Relaxed surfaces of Zr2Cu2As3 (P63/mmc)

Miller indices refer to the conventional cell with roughly a = 3.9 Å, c = 19.5 Å. A slab's termination, or an adsorbate's site, needn't be the most stable one. Unless it was free, the lattice is the bulk crystal's, which may come from another functional.

A (0001) slab (6 As, 4 Cu and 4 Zr atoms), relaxed in r2SCAN:
14
Lattice="3.9137 0 0 -1.9569 3.3894 0 0 0 32.475" pbc="T T F"
Cu 0 2.26 7.961
As 1.957 1.13 8.09
Zr 0 0 9.782
As 0 2.26 11.423
Zr 0 0 13.067
As 1.957 1.13 14.633
Cu 0 2.26 15.358
Cu 1.957 1.13 17.117
As 0 2.26 17.842
Zr 0 0 19.408
As 1.957 1.13 21.052
Zr 0 0 22.693
As 0 2.26 24.385
Cu 1.957 1.13 24.514
